Relaxed point defects in ZnHf6Mo2Re6W3 (R-3m)

Each is one defect in a periodic cell, named by the atoms that it adds and removes. Nearby atoms may have rearranged, and its site needn't be the most stable one. Unless it was free, the lattice is the bulk crystal's, which may come from another functional.

One Hf vacancy (Hf23Mo8Re24W12Zn4), relaxed in r2SCAN:
71
Lattice="10.5381 0 0 -5.269 9.1262 0 21.0761 -12.1683 13.0083" pbc="T T T"
Hf 2.711 1.565 0.511
Hf 7.827 1.565 0.511
Hf 5.269 5.996 0.511
Hf 0 6.084 0.549
Re 3.926 -0.773 2.125
Re 6.612 -0.773 2.125
Re 9.191 -0.778 2.113
Re 11.885 -0.778 2.113
Re 10.538 1.556 2.113
Re 1.293 3.787 2.125
Re 9.245 3.787 2.125
Re 2.636 6.113 2.125
Re 7.902 6.113 2.125
Re 5.269 1.558 2.164
Re 3.984 3.784 2.164
Re 6.554 3.784 2.164
Hf 10.538 -3.036 3.72
Hf 15.807 -3.042 3.723
Hf 7.909 1.518 3.72
Hf 13.167 1.518 3.72
Mo 5.269 -0.001 4.304
Mo 10.538 0 4.295
Mo 2.633 4.564 4.304
Mo 7.905 4.564 4.304
Hf 7.904 -1.521 4.839
Hf 13.172 -1.521 4.839
Hf 10.538 3.041 4.839
Hf 5.269 3.042 4.857
W 13.175 -6.086 6.508
W 18.439 -6.086 6.508
W 11.855 -3.8 6.508
W 14.49 -3.803 6.502
W 17.125 -3.803 6.502
W 19.759 -3.8 6.508
W 10.538 -1.517 6.504
W 15.807 -1.521 6.502
W 9.224 0.758 6.504
W 11.852 0.758 6.504
W 14.487 0.76 6.508
W 17.127 0.76 6.508
Hf 15.807 -6.092 8.167
Hf 21.076 -6.084 8.169
Hf 13.166 -1.517 8.167
Hf 18.448 -1.517 8.167
Mo 18.439 -7.607 8.711
Mo 23.714 -7.607 8.711
Mo 15.807 -3.042 8.696
Mo 21.076 -3.039 8.711
Hf 13.167 -4.566 9.273
Hf 18.447 -4.566 9.273
Hf 15.807 0.006 9.273
Hf 10.538 0 9.413
Re 18.434 -9.156 10.875
Re 23.719 -9.156 10.875
Re 17.095 -6.837 10.875
Re 19.795 -6.824 10.886
Re 22.357 -6.824 10.886
Re 25.058 -6.837 10.875
Re 15.807 -4.59 10.863
Re 21.076 -4.605 10.886
Re 14.466 -2.268 10.863
Re 17.148 -2.268 10.863
Re 19.737 -2.26 10.875
Re 22.415 -2.26 10.875
Hf 21.076 -9.149 12.464
Hf 18.422 -4.552 12.464
Hf 23.73 -4.552 12.464
Zn 26.345 -12.152 13.004
Zn 23.724 -7.613 13.004
Zn 28.966 -7.613 13.004
Zn 15.807 -3.042 12.998

One W vacancy (Hf24Mo8Re24W11Zn4), relaxed in r2SCAN:
71
Lattice="10.5381 0 0 -5.269 9.1262 0 21.0761 -12.1683 13.0083" pbc="T T T"
Zn 0.005 0 0
Zn 5.264 0 0
Zn 7.904 4.564 0.008
Hf 7.904 1.526 0.527
Hf 2.635 1.515 0.558
Hf -0.014 6.08 0.566
Hf 5.283 6.08 0.566
Re 3.923 -0.793 2.142
Re 6.605 -0.788 2.137
Re 9.202 -0.788 2.137
Re 11.884 -0.793 2.142
Re 5.262 1.548 2.124
Re 10.545 1.548 2.124
Re 1.287 3.778 2.127
Re 3.982 3.778 2.127
Re 2.635 6.11 2.136
Re 6.568 3.781 2.159
Re 9.239 3.781 2.159
Re 7.904 6.1 2.16
Hf 10.548 -3.069 3.747
Hf 15.798 -3.069 3.747
Hf 7.904 1.487 3.657
Hf 13.173 1.49 3.731
Mo 5.28 0.001 4.32
Mo 10.528 0.001 4.32
Mo 2.635 4.561 4.307
Mo 7.904 4.454 4.409
Hf 5.225 3.024 4.812
Hf 10.583 3.024 4.812
Hf 13.173 -1.597 4.879
Hf 7.904 -1.504 4.851
W 18.442 -6.084 6.504
W 11.889 -3.905 6.519
W 14.456 -3.905 6.519
W 9.237 -3.804 6.502
W 17.108 -3.804 6.502
W 10.538 -1.521 6.504
W 15.807 -1.521 6.504
W 11.839 0.762 6.506
W 14.506 0.762 6.506
W 6.62 0.863 6.489
W 9.187 0.863 6.489
Hf 18.442 -1.445 8.13
Hf 15.852 -6.066 8.196
Hf 21.032 -6.066 8.196
Hf 13.173 -1.538 8.158
Mo 23.711 -7.497 8.599
Mo 18.442 -7.603 8.702
Mo 15.797 -3.043 8.689
Mo 21.087 -3.043 8.689
Hf 18.442 -4.532 9.278
Hf 10.529 0.027 9.261
Hf 15.817 0.027 9.261
Hf 13.173 -4.529 9.351
Re 23.711 -9.142 10.848
Re 22.375 -6.824 10.85
Re 25.046 -6.824 10.85
Re 18.442 -9.152 10.872
Re 17.094 -6.82 10.882
Re 19.789 -6.82 10.882
Re 15.814 -4.59 10.884
Re 21.07 -4.59 10.884
Re 14.471 -2.254 10.871
Re 22.412 -2.254 10.871
Re 17.154 -2.249 10.867
Re 19.73 -2.249 10.867
Hf 21.09 -9.122 12.443
Hf 26.331 -9.122 12.443
Hf 18.442 -4.557 12.45
Hf 23.711 -4.568 12.481
Zn 23.711 -7.606 13

One Mo vacancy (Hf24Mo7Re24W12Zn4), relaxed in r2SCAN:
71
Lattice="10.5381 0 0 -5.269 9.1262 0 21.0761 -12.1683 13.0083" pbc="T T T"
Zn 5.269 0.005 0.002
Zn 10.538 0 0.045
Zn 2.639 4.561 0.002
Zn 7.899 4.561 0.002
Hf 0 6.084 0.534
Hf 2.623 1.515 0.58
Hf 7.915 1.515 0.58
Hf 5.269 6.097 0.58
Re 3.912 -0.779 2.13
Re 6.626 -0.779 2.13
Re 5.269 1.548 2.141
Re 1.281 3.778 2.13
Re 3.975 3.789 2.141
Re 6.563 3.789 2.141
Re 9.257 3.778 2.13
Re 2.638 6.128 2.13
Re 7.9 6.128 2.13
Re 9.222 -0.76 2.221
Re 11.854 -0.76 2.221
Re 10.538 1.52 2.221
Hf 10.538 -3.046 3.731
Hf 15.807 -3.042 3.714
Hf 7.9 1.523 3.731
Hf 13.176 1.523 3.731
Mo 5.269 -0.001 4.303
Mo 2.634 4.564 4.303
Mo 7.904 4.564 4.303
Hf 7.884 -1.532 4.845
Hf 13.192 -1.532 4.845
Hf 5.269 3.042 4.837
Hf 10.538 3.064 4.845
W 9.225 -3.787 6.489
W 11.851 -3.787 6.489
W 14.487 -3.804 6.502
W 17.127 -3.804 6.502
W 10.538 -1.481 6.483
W 15.807 -1.518 6.502
W 9.255 0.741 6.483
W 11.821 0.741 6.483
W 6.602 0.756 6.489
W 14.474 0.756 6.489
W 7.915 3.03 6.489
W 13.161 3.03 6.489
Hf 15.807 -6.082 8.163
Hf 21.076 -6.084 8.154
Hf 13.174 -1.522 8.163
Hf 18.44 -1.522 8.163
Mo 18.445 -7.603 8.692
Mo 23.708 -7.603 8.692
Mo 15.807 -3.042 8.705
Mo 21.076 -3.045 8.692
Hf 13.173 -4.563 9.274
Hf 18.442 -4.563 9.274
Hf 10.538 0 9.268
Hf 15.807 0 9.274
Re 18.44 -9.16 10.875
Re 23.712 -9.16 10.875
Re 17.094 -6.829 10.875
Re 19.783 -6.831 10.87
Re 22.369 -6.831 10.87
Re 25.058 -6.829 10.875
Re 15.807 -4.589 10.896
Re 21.076 -4.591 10.87
Re 14.467 -2.268 10.896
Re 17.147 -2.268 10.896
Re 19.73 -2.263 10.875
Re 22.422 -2.263 10.875
Hf 21.076 -9.132 12.458
Hf 26.345 -9.126 12.457
Hf 18.437 -4.56 12.458
Hf 23.716 -4.56 12.458

One Re vacancy (Hf24Mo8Re23W12Zn4), relaxed in r2SCAN:
71
Lattice="10.5381 0 0 -5.269 9.1262 0 21.0761 -12.1683 13.0083" pbc="T T T"
Zn 5.268 0.001 0.008
Zn 10.528 0.014 0.015
Zn 2.617 4.565 0.015
Zn 7.941 4.542 0.068
Hf 7.888 1.479 0.535
Hf 0.029 6.119 0.535
Hf 5.256 6.092 0.538
Hf 2.609 1.536 0.56
Re 3.912 -0.784 2.133
Re 6.611 -0.775 2.132
Re 9.196 -0.772 2.141
Re 11.879 -0.781 2.125
Re 5.27 1.568 2.133
Re 10.505 1.64 2.139
Re 1.198 3.772 2.139
Re 3.981 3.792 2.125
Re 2.632 6.111 2.141
Re 6.598 3.799 2.151
Re 7.913 6.076 2.151
Hf 10.561 -3.055 3.722
Hf 15.822 -3.014 3.738
Hf 7.887 1.494 3.738
Hf 13.154 1.532 3.717
Mo 7.946 4.538 4.212
Mo 5.266 0.002 4.301
Mo 10.534 0.011 4.286
Mo 2.623 4.561 4.286
Hf 7.908 -1.524 4.848
Hf 13.183 -1.519 4.839
Hf 5.272 3.032 4.839
Hf 10.546 3.038 4.844
W 9.227 -3.807 6.493
W 11.865 -3.808 6.486
W 14.492 -3.809 6.472
W 17.128 -3.805 6.506
W 10.545 -1.525 6.493
W 15.807 -1.522 6.505
W 6.587 0.761 6.505
W 9.224 0.758 6.506
W 11.855 0.76 6.495
W 14.486 0.762 6.504
W 7.911 3.043 6.472
W 13.172 3.043 6.495
Hf 15.81 -6.086 8.162
Hf 21.077 -6.086 8.157
Hf 13.174 -1.521 8.157
Hf 18.443 -1.522 8.166
Mo 18.448 -7.609 8.717
Mo 23.71 -7.606 8.698
Mo 15.807 -3.041 8.698
Mo 21.082 -3.045 8.7
Hf 13.173 -4.563 9.264
Hf 18.443 -4.568 9.281
Hf 10.543 0.001 9.281
Hf 15.802 0.003 9.286
Re 18.442 -9.151 10.915
Re 23.715 -9.157 10.887
Re 17.096 -6.829 10.887
Re 19.78 -6.833 10.915
Re 22.375 -6.828 10.87
Re 25.056 -6.83 10.877
Re 15.809 -4.595 10.877
Re 21.074 -4.6 10.88
Re 14.466 -2.274 10.87
Re 17.153 -2.27 10.887
Re 19.735 -2.268 10.876
Re 22.424 -2.261 10.88
Hf 21.093 -9.136 12.459
Hf 26.339 -9.124 12.465
Hf 18.437 -4.559 12.465
Hf 23.714 -4.565 12.452

One Zn vacancy (Hf24Mo8Re24W12Zn3), relaxed in r2SCAN:
71
Lattice="10.5381 0 0 -5.269 9.1262 0 21.0761 -12.1683 13.0083" pbc="T T T"
Zn 5.269 0 0
Zn -2.635 4.563 0
Zn 2.635 4.563 0
Hf 2.646 1.527 0.547
Hf 7.892 1.527 0.547
Hf 5.269 6.071 0.547
Hf 0 6.084 0.551
Re 3.917 -0.78 2.131
Re 6.621 -0.78 2.131
Re 9.229 -0.756 2.061
Re 11.847 -0.756 2.061
Re 10.538 1.511 2.061
Re 5.269 1.552 2.132
Re 1.283 3.782 2.131
Re 3.978 3.787 2.132
Re 6.56 3.787 2.132
Re 9.255 3.782 2.131
Re 2.635 6.124 2.131
Re 7.903 6.124 2.131
Hf 10.538 -3.036 3.719
Hf 15.807 -3.042 3.733
Hf 7.909 1.518 3.719
Hf 13.167 1.518 3.719
Mo 5.269 -0.003 4.304
Mo 10.538 0 4.289
Mo 2.632 4.564 4.304
Mo 7.906 4.564 4.304
Hf 7.907 -1.519 4.831
Hf 13.169 -1.519 4.831
Hf 5.269 3.042 4.841
Hf 10.538 3.038 4.831
W 13.174 -6.084 6.504
W 18.44 -6.084 6.504
W 9.22 -3.801 6.504
W 11.856 -3.801 6.504
W 14.49 -3.802 6.514
W 17.124 -3.802 6.514
W 10.538 -1.521 6.494
W 15.807 -1.521 6.514
W 6.587 0.759 6.504
W 9.221 0.76 6.494
W 11.855 0.76 6.494
W 14.489 0.759 6.504
Hf 15.807 -6.08 8.177
Hf 21.076 -6.084 8.168
Hf 13.176 -1.523 8.177
Hf 18.438 -1.523 8.177
Mo 18.439 -7.606 8.704
Mo 23.713 -7.606 8.704
Mo 15.807 -3.042 8.719
Mo 21.076 -3.04 8.704
Hf 13.178 -4.56 9.289
Hf 18.436 -4.56 9.289
Hf 10.538 0 9.275
Hf 15.807 -0.006 9.289
Re 18.442 -9.166 10.878
Re 23.71 -9.166 10.878
Re 17.09 -6.824 10.878
Re 19.785 -6.829 10.876
Re 22.367 -6.829 10.876
Re 25.062 -6.824 10.878
Re 15.807 -4.553 10.947
Re 21.076 -4.594 10.876
Re 14.498 -2.286 10.947
Re 17.116 -2.286 10.947
Re 19.724 -2.262 10.878
Re 22.428 -2.262 10.878
Hf 21.076 -9.113 12.461
Hf 26.345 -9.126 12.457
Hf 18.453 -4.57 12.461
Hf 23.699 -4.57 12.461
